Relaxed point defects in Zr5Al3N (P63/mcm)

Each is one defect in a periodic cell, named by the atoms that it adds and removes. Nearby atoms may have rearranged, and its site needn't be the most stable one. Unless it was free, the lattice is the bulk crystal's, which may come from another functional.

One interstitial Mg atom (Al6MgN2Zr10), relaxed in r2SCAN with the lattice free:
19
Lattice="0.0292 0.0235 -5.821 -4.0864 -7.2113 0.0559 -8.3292 0.0894 0.0476" pbc="T T T"
N -8.215 0.002 -5.733
Zr -8.914 -4.467 -5.594
Al -7.408 -6.932 -4.632
Zr -0.946 -1.64 -4.335
Zr -10.414 -7.074 -4.163
Zr -4.76 -5.896 -4.197
Al -6.637 -2.69 -4.168
Al -2.599 -4.14 -3.849
Zr -4.023 -1.756 -2.915
Zr -8.203 -4.826 -2.754
N -8.202 -0.012 -2.762
Al -5.4 -3.99 -2.322
Al -1.697 -2.843 -1.63
Zr -1.75 0.007 -1.463
Zr -7.312 -1.589 -1.345
Zr -11.516 -5.555 -1.217
Al -9.012 -7.044 -1.085
Mg -6.312 -4.549 -0.156
Zr -4.043 -2.444 0.02
